Relaxed structures from a DFT study of W at the Σ13 (31-40)[0001] symmetric tilt grain boundary in hcp Ru

They can include metastable forms and reference structures, such as a clean host or a free molecule. Learned potentials proposed many of the starting structures, and made any amorphous part.

A periodic cell (Ru143W), relaxed in r2SCAN with the first 24 atoms held:
144
Lattice="8.5247 0 0 4.2623 9.7498 0 0 0 23.9904" pbc="T T T"
Ru 3.197 2.252 0.565
Ru 7.459 2.252 0.565
Ru 5.328 8.077 0.669
Ru 9.591 8.077 0.669
Ru 7.459 9.561 0.87
Ru 11.722 9.561 0.87
Ru 5.328 5.434 0.982
Ru 9.591 5.434 0.982
Ru 3.197 6.902 1.822
Ru 7.459 6.902 1.822
Ru 5.328 2.799 1.96
Ru 9.591 2.799 1.96
Ru 5.328 7.674 22.031
Ru 9.591 7.674 22.031
Ru 3.197 2.027 22.169
Ru 7.459 2.027 22.169
Ru 1.066 0.559 23.008
Ru 5.328 0.559 23.008
Ru 3.197 4.686 23.12
Ru 7.459 4.686 23.12
Ru 5.328 3.202 23.321
Ru 9.591 3.202 23.321
Ru 3.197 7.127 23.426
Ru 7.459 7.127 23.426
Ru 3.197 4.315 2.214
Ru 7.46 4.314 2.214
Ru 1.066 0.193 2.476
Ru 5.328 0.193 2.479
Ru 3.196 1.639 3.041
Ru 7.461 1.639 3.041
Ru 5.328 7.292 3.236
Ru 9.591 7.291 3.233
Ru 7.458 8.797 3.572
Ru 11.724 8.797 3.572
Ru 5.329 4.689 3.742
Ru 9.591 4.687 3.741
Ru 3.197 6.158 4.321
Ru 7.46 6.158 4.321
Ru 1.066 2.062 4.533
Ru 5.329 2.058 4.528
Ru 3.199 3.559 4.856
Ru 7.459 3.559 4.856
Ru 5.33 9.198 5.074
Ru 9.592 9.195 5.069
Ru 3.199 0.929 5.62
Ru 7.458 0.929 5.62
Ru 5.329 6.564 5.818
Ru 9.591 6.564 5.819
Ru 7.46 8.069 6.172
Ru 11.724 8.069 6.172
Ru 5.329 3.953 6.37
Ru 9.592 3.952 6.368
Ru 3.199 5.435 6.915
Ru 7.459 5.435 6.915
Ru 1.067 1.319 7.131
Ru 5.329 1.324 7.131
Ru 3.199 2.825 7.461
Ru 7.46 2.825 7.461
Ru 5.329 8.484 7.672
Ru 9.592 8.488 7.662
Ru 3.197 0.192 8.247
Ru 7.461 0.192 8.248
Ru 5.33 5.818 8.422
Ru 9.592 5.811 8.419
Ru 3.208 7.335 8.76
Ru 7.451 7.335 8.759
Ru 5.329 3.248 8.952
Ru 9.592 3.241 8.959
Ru 3.196 4.689 9.506
Ru 7.462 4.689 9.506
Ru 1.068 0.568 9.761
Ru 5.33 0.579 9.766
Ru 3.197 2.079 10.032
Ru 7.464 2.079 10.031
Ru 5.33 7.722 10.176
W 9.592 7.77 10.179
Ru 7.431 9.203 11.026
Ru 11.752 9.203 11.024
Ru 5.33 5.03 11.104
Ru 9.592 5.064 11.107
Ru 3.231 6.534 11.336
Ru 7.427 6.534 11.336
Ru 5.331 2.614 11.434
Ru 9.593 2.618 11.436
Ru 5.33 7.505 12.568
Ru 9.593 7.479 12.578
Ru 3.197 1.669 12.667
Ru 7.463 1.669 12.668
Ru 1.067 0.189 12.892
Ru 5.33 0.181 12.853
Ru 3.196 4.307 12.984
Ru 7.46 4.307 12.983
Ru 5.329 2.832 13.821
Ru 9.592 2.836 13.822
Ru 3.203 6.939 13.961
Ru 7.457 6.939 13.96
Ru 5.329 5.424 14.213
Ru 9.591 5.418 14.22
Ru 7.466 9.547 14.478
Ru 11.718 9.547 14.478
Ru 5.33 8.105 15.043
Ru 9.592 8.099 15.05
Ru 3.197 2.45 15.236
Ru 7.46 2.45 15.236
Ru 1.066 0.945 15.575
Ru 5.329 0.944 15.573
Ru 3.198 5.056 15.744
Ru 7.459 5.056 15.744
Ru 5.329 3.587 16.318
Ru 9.591 3.588 16.321
Ru 7.458 7.689 16.533
Ru 11.725 7.689 16.533
Ru 5.328 6.186 16.859
Ru 9.591 6.186 16.861
Ru 3.197 0.551 17.074
Ru 7.459 0.551 17.074
Ru 5.329 8.819 17.622
Ru 9.591 8.816 17.617
Ru 3.198 3.184 17.817
Ru 7.46 3.184 17.817
Ru 1.066 1.678 18.176
Ru 5.329 1.677 18.175
Ru 3.198 5.794 18.372
Ru 7.46 5.794 18.372
Ru 5.329 4.312 18.916
Ru 9.592 4.312 18.917
Ru 7.461 8.427 19.132
Ru 11.722 8.427 19.132
Ru 5.329 6.924 19.461
Ru 9.591 6.923 19.462
Ru 3.198 1.275 19.671
Ru 7.46 1.275 19.671
Ru 5.329 9.558 20.249
Ru 9.591 9.559 20.25
Ru 3.198 3.918 20.416
Ru 7.46 3.918 20.416
Ru 1.066 2.411 20.756
Ru 5.329 2.412 20.755
Ru 3.197 6.511 20.952
Ru 7.459 6.511 20.952
Ru 5.328 5.067 21.511
Ru 9.591 5.067 21.511
Ru 7.46 9.188 21.776
Ru 11.722 9.188 21.776

A slab (Ru143W, net moment 2.5 μB), relaxed in r2SCAN with the first 24 atoms held:
144
Lattice="8.5247 0 0 4.2623 9.7498 0 0 0 35.93" pbc="T T F"
Ru 5.33 7.684 16.009
Ru 9.592 7.684 16.009
Ru 3.198 2.045 16.14
Ru 7.461 2.045 16.14
Ru 1.067 0.569 16.972
Ru 5.33 0.569 16.972
Ru 3.198 4.705 17.089
Ru 7.461 4.705 17.089
Ru 5.33 3.214 17.297
Ru 9.592 3.214 17.297
Ru 3.198 7.139 17.406
Ru 7.461 7.139 17.406
Ru 3.198 2.265 18.526
Ru 7.461 2.265 18.526
Ru 5.33 8.091 18.634
Ru 9.592 8.091 18.634
Ru 7.461 9.581 18.842
Ru 11.723 9.581 18.842
Ru 5.33 5.447 18.957
Ru 9.592 5.447 18.957
Ru 3.198 6.922 19.791
Ru 7.461 6.922 19.791
Ru 5.33 2.812 19.922
Ru 9.592 2.812 19.922
Ru 5.328 7.522 6.499
Ru 9.591 7.522 6.499
Ru 3.197 1.688 6.7
Ru 7.46 1.688 6.7
Ru 1.067 0.05 7.06
Ru 5.329 0.05 7.06
Ru 3.198 4.258 7.247
Ru 7.46 4.258 7.247
Ru 5.329 2.834 7.649
Ru 9.591 2.834 7.649
Ru 3.196 6.953 7.862
Ru 7.459 6.953 7.862
Ru 5.33 5.445 8.273
Ru 9.592 5.445 8.273
Ru 7.46 9.542 8.494
Ru 11.722 9.542 8.494
Ru 5.329 8.072 8.981
Ru 9.591 8.072 8.981
Ru 3.198 2.462 9.142
Ru 7.46 2.462 9.142
Ru 1.067 0.969 9.569
Ru 5.329 0.969 9.569
Ru 3.198 5.079 9.764
Ru 7.461 5.079 9.764
Ru 5.329 3.585 10.224
Ru 9.591 3.585 10.224
Ru 7.46 7.688 10.482
Ru 11.723 7.688 10.482
Ru 5.33 6.185 10.864
Ru 9.592 6.185 10.864
Ru 3.198 0.563 11.078
Ru 7.46 0.563 11.078
Ru 5.329 8.827 11.577
Ru 9.591 8.827 11.577
Ru 3.198 3.193 11.771
Ru 7.46 3.193 11.772
Ru 1.067 1.683 12.152
Ru 5.329 1.683 12.152
Ru 3.198 5.81 12.367
Ru 7.46 5.81 12.367
Ru 5.329 4.322 12.872
Ru 9.591 4.322 12.872
Ru 7.46 8.441 13.09
Ru 11.722 8.441 13.09
Ru 5.329 6.936 13.441
Ru 9.592 6.936 13.441
Ru 3.198 1.294 13.648
Ru 7.46 1.294 13.648
Ru 5.329 9.572 14.221
Ru 9.592 9.572 14.221
Ru 3.198 3.932 14.377
Ru 7.46 3.932 14.377
Ru 1.067 2.425 14.729
Ru 5.33 2.425 14.73
Ru 3.198 6.528 14.931
Ru 7.46 6.528 14.93
Ru 5.33 5.077 15.479
Ru 9.592 5.077 15.478
Ru 7.461 9.199 15.752
Ru 11.723 9.199 15.752
Ru 3.198 4.326 20.175
Ru 7.46 4.327 20.176
Ru 1.068 0.207 20.451
Ru 5.328 0.207 20.451
Ru 3.198 1.66 21.004
Ru 7.46 1.659 21.001
Ru 5.329 7.303 21.202
Ru 9.592 7.303 21.203
Ru 11.722 8.813 21.55
Ru 7.46 8.81 21.555
Ru 5.33 4.7 21.709
Ru 9.591 4.7 21.709
Ru 3.198 6.17 22.284
Ru 7.46 6.173 22.285
Ru 1.066 2.062 22.492
Ru 5.33 2.062 22.492
Ru 3.198 3.564 22.84
Ru 7.46 3.571 22.84
Ru 5.328 9.201 23.058
Ru 9.592 9.201 23.058
Ru 3.198 0.936 23.566
Ru 7.46 0.939 23.567
Ru 5.329 6.563 23.786
Ru 9.593 6.563 23.785
Ru 11.723 8.067 24.149
Ru 7.46 8.066 24.154
Ru 5.327 3.957 24.352
Ru 9.592 3.957 24.352
Ru 3.198 5.438 24.841
Ru 7.46 5.44 24.853
Ru 1.067 1.319 25.068
Ru 5.329 1.319 25.068
Ru 7.46 2.829 25.444
Ru 3.198 2.82 25.45
Ru 5.334 8.469 25.707
Ru 9.586 8.47 25.707
Ru 3.198 0.215 26.181
Ru 7.461 0.222 26.186
Ru 5.33 5.84 26.373
Ru 9.59 5.84 26.373
Ru 7.46 7.343 26.797
W 11.723 7.339 26.805
Ru 5.327 3.198 26.949
Ru 9.593 3.198 26.949
Ru 3.198 4.667 27.465
Ru 7.46 4.663 27.454
Ru 1.065 0.57 27.665
Ru 5.331 0.57 27.665
Ru 3.197 2.072 28.078
Ru 7.459 2.086 28.075
Ru 5.338 7.721 28.311
Ru 9.583 7.721 28.311
Ru 7.46 9.167 28.686
Ru 11.723 9.157 28.696
Ru 5.335 4.922 28.879
Ru 9.586 4.921 28.879
Ru 3.198 6.548 29.249
Ru 7.46 6.547 29.241
Ru 5.334 2.644 29.434
Ru 9.586 2.643 29.434

A slab (Ru143W, net moment 2.4 μB), relaxed in r2SCAN with the first 24 atoms held:
144
Lattice="8.5247 0 0 4.2623 9.7498 0 0 0 35.93" pbc="T T F"
Ru 5.33 7.684 16.009
Ru 9.592 7.684 16.009
Ru 3.198 2.045 16.14
Ru 7.461 2.045 16.14
Ru 1.067 0.569 16.972
Ru 5.33 0.569 16.972
Ru 3.198 4.705 17.089
Ru 7.461 4.705 17.089
Ru 5.33 3.214 17.297
Ru 9.592 3.214 17.297
Ru 3.198 7.139 17.406
Ru 7.461 7.139 17.406
Ru 3.198 2.265 18.526
Ru 7.461 2.265 18.526
Ru 5.33 8.091 18.634
Ru 9.592 8.091 18.634
Ru 7.461 9.581 18.842
Ru 11.723 9.581 18.842
Ru 5.33 5.447 18.957
Ru 9.592 5.447 18.957
Ru 3.198 6.922 19.791
Ru 7.461 6.922 19.791
Ru 5.33 2.812 19.922
Ru 9.592 2.812 19.922
Ru 5.328 7.523 6.5
Ru 9.591 7.523 6.5
Ru 3.197 1.689 6.7
Ru 7.46 1.689 6.7
Ru 1.066 0.051 7.06
Ru 5.329 0.051 7.06
Ru 3.198 4.259 7.247
Ru 7.46 4.259 7.247
Ru 5.329 2.835 7.649
Ru 9.591 2.835 7.649
Ru 3.196 6.953 7.862
Ru 7.459 6.953 7.862
Ru 5.329 5.446 8.273
Ru 9.592 5.446 8.273
Ru 7.46 9.543 8.494
Ru 11.722 9.543 8.494
Ru 5.329 8.073 8.981
Ru 9.591 8.073 8.981
Ru 3.198 2.462 9.142
Ru 7.46 2.462 9.142
Ru 1.067 0.969 9.569
Ru 5.329 0.969 9.569
Ru 3.198 5.079 9.764
Ru 7.461 5.079 9.764
Ru 5.329 3.586 10.224
Ru 9.591 3.586 10.224
Ru 7.46 7.689 10.482
Ru 11.723 7.689 10.482
Ru 5.329 6.186 10.864
Ru 9.592 6.186 10.864
Ru 3.198 0.563 11.079
Ru 7.46 0.563 11.079
Ru 5.329 8.827 11.578
Ru 9.591 8.827 11.578
Ru 3.198 3.193 11.772
Ru 7.46 3.193 11.772
Ru 1.067 1.683 12.152
Ru 5.329 1.683 12.152
Ru 3.198 5.811 12.367
Ru 7.46 5.81 12.367
Ru 5.329 4.323 12.873
Ru 9.591 4.323 12.873
Ru 7.46 8.441 13.09
Ru 11.722 8.441 13.09
Ru 5.329 6.937 13.441
Ru 9.591 6.937 13.441
Ru 3.198 1.294 13.648
Ru 7.46 1.294 13.648
Ru 5.329 9.572 14.222
Ru 9.592 9.572 14.222
Ru 3.198 3.932 14.377
Ru 7.46 3.932 14.377
Ru 1.067 2.425 14.729
Ru 5.33 2.425 14.73
Ru 3.198 6.528 14.931
Ru 7.46 6.528 14.931
Ru 5.329 5.077 15.479
Ru 9.592 5.077 15.479
Ru 7.46 9.199 15.753
Ru 11.723 9.199 15.753
Ru 3.198 4.325 20.173
Ru 7.46 4.326 20.176
Ru 1.067 0.205 20.453
Ru 5.33 0.205 20.453
Ru 3.198 1.654 20.999
Ru 7.46 1.656 21.001
Ru 5.33 7.303 21.199
Ru 9.591 7.303 21.199
Ru 7.46 8.81 21.558
Ru 11.722 8.81 21.554
Ru 5.329 4.699 21.709
Ru 9.592 4.699 21.709
Ru 3.198 6.173 22.277
Ru 7.46 6.17 22.283
Ru 1.068 2.063 22.49
Ru 5.328 2.063 22.49
Ru 3.198 3.569 22.846
Ru 7.46 3.567 22.844
Ru 5.328 9.196 23.059
Ru 9.591 9.196 23.059
Ru 3.198 0.933 23.566
Ru 7.46 0.935 23.561
Ru 5.327 6.558 23.778
Ru 9.594 6.558 23.778
Ru 7.46 8.065 24.157
Ru 11.722 8.068 24.164
Ru 5.326 3.955 24.358
Ru 9.594 3.955 24.358
Ru 3.198 5.43 24.845
Ru 7.46 5.436 24.846
Ru 1.067 1.316 25.066
Ru 5.329 1.316 25.066
Ru 3.198 2.819 25.447
Ru 7.46 2.817 25.44
Ru 5.328 8.464 25.706
Ru 9.591 8.464 25.706
Ru 3.198 0.204 26.166
Ru 7.46 0.213 26.168
Ru 5.331 5.848 26.36
Ru 9.589 5.848 26.36
Ru 7.46 7.342 26.795
Ru 11.722 7.342 26.801
Ru 5.346 3.187 26.963
Ru 9.573 3.187 26.963
Ru 7.459 4.671 27.426
W 3.198 4.699 27.512
Ru 1.067 0.568 27.655
Ru 5.33 0.568 27.655
Ru 3.197 2.054 28.069
Ru 7.46 2.081 28.089
Ru 5.324 7.708 28.285
Ru 9.596 7.708 28.285
Ru 7.46 9.135 28.683
Ru 11.722 9.147 28.684
Ru 5.344 4.938 28.907
Ru 9.575 4.938 28.906
Ru 7.459 6.591 29.229
Ru 3.197 6.578 29.26
Ru 5.334 2.633 29.435
Ru 9.586 2.634 29.435

A slab (Ru143W, net moment 3 μB), relaxed in r2SCAN with the first 24 atoms held:
144
Lattice="8.5247 0 0 4.2623 9.7498 0 0 0 35.93" pbc="T T F"
Ru 5.33 7.684 16.009
Ru 9.592 7.684 16.009
Ru 3.198 2.045 16.14
Ru 7.461 2.045 16.14
Ru 1.067 0.569 16.972
Ru 5.33 0.569 16.972
Ru 3.198 4.705 17.089
Ru 7.461 4.705 17.089
Ru 5.33 3.214 17.297
Ru 9.592 3.214 17.297
Ru 3.198 7.139 17.406
Ru 7.461 7.139 17.406
Ru 3.198 2.265 18.526
Ru 7.461 2.265 18.526
Ru 5.33 8.091 18.634
Ru 9.592 8.091 18.634
Ru 7.461 9.581 18.842
Ru 11.723 9.581 18.842
Ru 5.33 5.447 18.957
Ru 9.592 5.447 18.957
Ru 3.198 6.922 19.791
Ru 7.461 6.922 19.791
Ru 5.33 2.812 19.922
Ru 9.592 2.812 19.922
Ru 5.328 7.522 6.499
Ru 9.591 7.522 6.499
Ru 3.197 1.688 6.7
Ru 7.46 1.688 6.7
Ru 1.067 0.05 7.06
Ru 5.329 0.05 7.06
Ru 3.198 4.258 7.247
Ru 7.46 4.258 7.247
Ru 5.329 2.834 7.649
Ru 9.591 2.834 7.649
Ru 3.196 6.952 7.862
Ru 7.459 6.953 7.862
Ru 5.33 5.445 8.272
Ru 9.592 5.445 8.272
Ru 7.46 9.542 8.494
Ru 11.722 9.542 8.494
Ru 5.329 8.072 8.981
Ru 9.591 8.072 8.981
Ru 3.198 2.462 9.142
Ru 7.46 2.462 9.142
Ru 1.067 0.968 9.569
Ru 5.329 0.969 9.569
Ru 3.198 5.079 9.764
Ru 7.461 5.079 9.764
Ru 5.329 3.585 10.224
Ru 9.591 3.585 10.224
Ru 7.46 7.688 10.482
Ru 11.723 7.688 10.482
Ru 5.329 6.185 10.864
Ru 9.592 6.185 10.864
Ru 3.198 0.563 11.078
Ru 7.46 0.563 11.078
Ru 5.329 8.827 11.578
Ru 9.591 8.827 11.578
Ru 3.198 3.193 11.772
Ru 7.46 3.193 11.772
Ru 1.067 1.683 12.152
Ru 5.329 1.683 12.152
Ru 3.198 5.81 12.367
Ru 7.46 5.81 12.367
Ru 5.329 4.322 12.872
Ru 9.591 4.322 12.872
Ru 7.46 8.441 13.09
Ru 11.722 8.441 13.09
Ru 5.329 6.936 13.441
Ru 9.592 6.936 13.441
Ru 3.198 1.294 13.648
Ru 7.46 1.294 13.648
Ru 5.329 9.572 14.221
Ru 9.592 9.572 14.221
Ru 3.198 3.932 14.377
Ru 7.46 3.932 14.377
Ru 1.067 2.425 14.729
Ru 5.33 2.424 14.73
Ru 3.198 6.528 14.931
Ru 7.46 6.528 14.931
Ru 5.329 5.077 15.479
Ru 9.592 5.077 15.478
Ru 7.46 9.199 15.752
Ru 11.723 9.199 15.752
Ru 3.198 4.327 20.177
Ru 7.461 4.327 20.177
Ru 1.067 0.205 20.451
Ru 5.329 0.203 20.455
Ru 3.196 1.657 21.002
Ru 7.463 1.657 21.003
Ru 5.33 7.303 21.203
Ru 9.592 7.303 21.201
Ru 7.458 8.809 21.552
Ru 11.725 8.809 21.552
Ru 5.329 4.702 21.709
Ru 9.592 4.701 21.707
Ru 3.198 6.175 22.287
Ru 7.46 6.175 22.287
Ru 1.067 2.071 22.494
Ru 5.329 2.069 22.49
Ru 3.2 3.571 22.837
Ru 7.458 3.571 22.837
Ru 9.591 9.205 23.047
Ru 5.329 9.201 23.061
Ru 3.199 0.939 23.564
Ru 7.459 0.939 23.564
Ru 5.33 6.565 23.785
Ru 9.592 6.564 23.785
Ru 7.462 8.072 24.163
Ru 11.721 8.073 24.163
Ru 9.591 3.95 24.345
Ru 5.328 3.96 24.351
Ru 3.195 5.442 24.856
Ru 7.464 5.442 24.856
Ru 1.067 1.315 25.066
Ru 5.329 1.317 25.065
Ru 3.199 2.819 25.447
Ru 7.46 2.819 25.447
Ru 5.329 8.473 25.706
Ru 9.591 8.476 25.703
Ru 3.2 0.211 26.176
Ru 7.458 0.211 26.176
Ru 5.329 5.835 26.368
Ru 9.591 5.835 26.367
Ru 7.456 7.339 26.798
Ru 11.726 7.339 26.798
Ru 5.329 3.214 26.946
Ru 9.591 3.195 26.952
Ru 3.195 4.675 27.443
Ru 7.462 4.675 27.442
Ru 1.067 0.573 27.647
Ru 5.329 0.575 27.672
Ru 3.201 2.084 28.064
Ru 7.455 2.083 28.063
Ru 5.329 7.706 28.293
W 9.591 7.721 28.273
Ru 7.438 9.165 28.714
Ru 11.745 9.164 28.714
Ru 5.329 4.923 28.868
Ru 9.591 4.932 28.892
Ru 3.174 6.547 29.273
Ru 7.484 6.546 29.274
Ru 5.329 2.646 29.436
Ru 9.591 2.634 29.43

A slab (Ru143W, net moment 1.3 μB), relaxed in r2SCAN with the first 24 atoms held:
144
Lattice="8.5247 0 0 4.2623 9.7498 0 0 0 35.93" pbc="T T F"
Ru 5.33 7.684 16.009
Ru 9.592 7.684 16.009
Ru 3.198 2.045 16.14
Ru 7.461 2.045 16.14
Ru 1.067 0.569 16.972
Ru 5.33 0.569 16.972
Ru 3.198 4.705 17.089
Ru 7.461 4.705 17.089
Ru 5.33 3.214 17.297
Ru 9.592 3.214 17.297
Ru 3.198 7.139 17.406
Ru 7.461 7.139 17.406
Ru 3.198 2.265 18.526
Ru 7.461 2.265 18.526
Ru 5.33 8.091 18.634
Ru 9.592 8.091 18.634
Ru 7.461 9.581 18.842
Ru 11.723 9.581 18.842
Ru 5.33 5.447 18.957
Ru 9.592 5.447 18.957
Ru 3.198 6.922 19.791
Ru 7.461 6.922 19.791
Ru 5.33 2.812 19.922
Ru 9.592 2.812 19.922
Ru 5.328 7.523 6.499
Ru 9.591 7.522 6.499
Ru 3.197 1.688 6.699
Ru 7.459 1.688 6.699
Ru 1.067 0.05 7.06
Ru 5.329 0.051 7.06
Ru 3.198 4.258 7.247
Ru 7.46 4.258 7.247
Ru 5.329 2.835 7.649
Ru 9.591 2.834 7.649
Ru 3.196 6.953 7.862
Ru 7.459 6.953 7.862
Ru 5.329 5.445 8.273
Ru 9.592 5.445 8.272
Ru 7.46 9.543 8.494
Ru 11.722 9.543 8.494
Ru 5.329 8.072 8.981
Ru 9.591 8.072 8.981
Ru 3.198 2.462 9.141
Ru 7.46 2.462 9.141
Ru 1.067 0.969 9.569
Ru 5.329 0.969 9.569
Ru 3.198 5.079 9.764
Ru 7.461 5.079 9.763
Ru 5.329 3.585 10.224
Ru 9.591 3.585 10.223
Ru 7.46 7.689 10.482
Ru 11.723 7.689 10.482
Ru 5.329 6.186 10.864
Ru 9.592 6.185 10.864
Ru 3.198 0.563 11.078
Ru 7.46 0.563 11.078
Ru 5.329 8.827 11.578
Ru 9.591 8.827 11.578
Ru 3.198 3.193 11.771
Ru 7.46 3.193 11.771
Ru 1.067 1.683 12.152
Ru 5.329 1.683 12.152
Ru 3.198 5.81 12.367
Ru 7.46 5.81 12.367
Ru 5.329 4.322 12.872
Ru 9.591 4.322 12.872
Ru 7.46 8.441 13.09
Ru 11.722 8.441 13.09
Ru 5.329 6.936 13.441
Ru 9.592 6.936 13.441
Ru 3.198 1.294 13.648
Ru 7.46 1.294 13.648
Ru 5.329 9.572 14.221
Ru 9.591 9.572 14.221
Ru 3.198 3.932 14.377
Ru 7.46 3.932 14.377
Ru 1.067 2.425 14.729
Ru 5.33 2.425 14.73
Ru 3.198 6.528 14.93
Ru 7.46 6.528 14.93
Ru 5.329 5.077 15.479
Ru 9.592 5.077 15.478
Ru 7.46 9.199 15.753
Ru 11.723 9.199 15.752
Ru 3.198 4.327 20.177
Ru 7.46 4.325 20.177
Ru 1.067 0.203 20.453
Ru 5.33 0.203 20.454
Ru 3.198 1.652 21
Ru 7.46 1.655 21.002
Ru 5.33 7.301 21.201
Ru 9.591 7.301 21.201
Ru 7.46 8.807 21.554
Ru 11.722 8.807 21.56
Ru 5.329 4.698 21.708
Ru 9.592 4.698 21.708
Ru 3.198 6.169 22.282
Ru 7.46 6.172 22.284
Ru 1.066 2.065 22.49
Ru 5.33 2.065 22.49
Ru 3.198 3.567 22.837
Ru 7.46 3.57 22.843
Ru 5.331 9.202 23.058
Ru 9.589 9.201 23.059
Ru 3.198 0.94 23.57
Ru 7.46 0.937 23.567
Ru 5.329 6.562 23.779
Ru 9.591 6.562 23.779
Ru 11.722 8.074 24.149
Ru 7.46 8.07 24.161
Ru 5.327 3.954 24.352
Ru 9.593 3.954 24.352
Ru 7.46 5.438 24.85
Ru 3.197 5.441 24.853
Ru 1.065 1.311 25.073
Ru 5.332 1.311 25.073
Ru 3.198 2.807 25.437
Ru 7.46 2.818 25.447
Ru 5.324 8.463 25.705
Ru 9.595 8.463 25.705
Ru 3.198 0.208 26.175
Ru 7.46 0.207 26.18
Ru 5.339 5.843 26.366
Ru 9.581 5.843 26.366
Ru 3.197 7.311 26.778
Ru 7.459 7.345 26.795
Ru 5.324 3.201 26.95
Ru 9.595 3.201 26.95
Ru 3.197 4.678 27.433
Ru 7.459 4.677 27.427
Ru 1.061 0.577 27.665
Ru 5.334 0.577 27.665
Ru 3.196 2.08 28.074
Ru 7.459 2.092 28.073
Ru 5.312 7.696 28.291
Ru 9.607 7.696 28.291
Ru 7.46 9.142 28.684
Ru 11.722 9.172 28.718
Ru 5.342 4.945 28.892
Ru 9.577 4.945 28.892
W 3.197 6.516 29.206
Ru 7.459 6.587 29.233
Ru 5.311 2.647 29.439
Ru 9.609 2.646 29.439
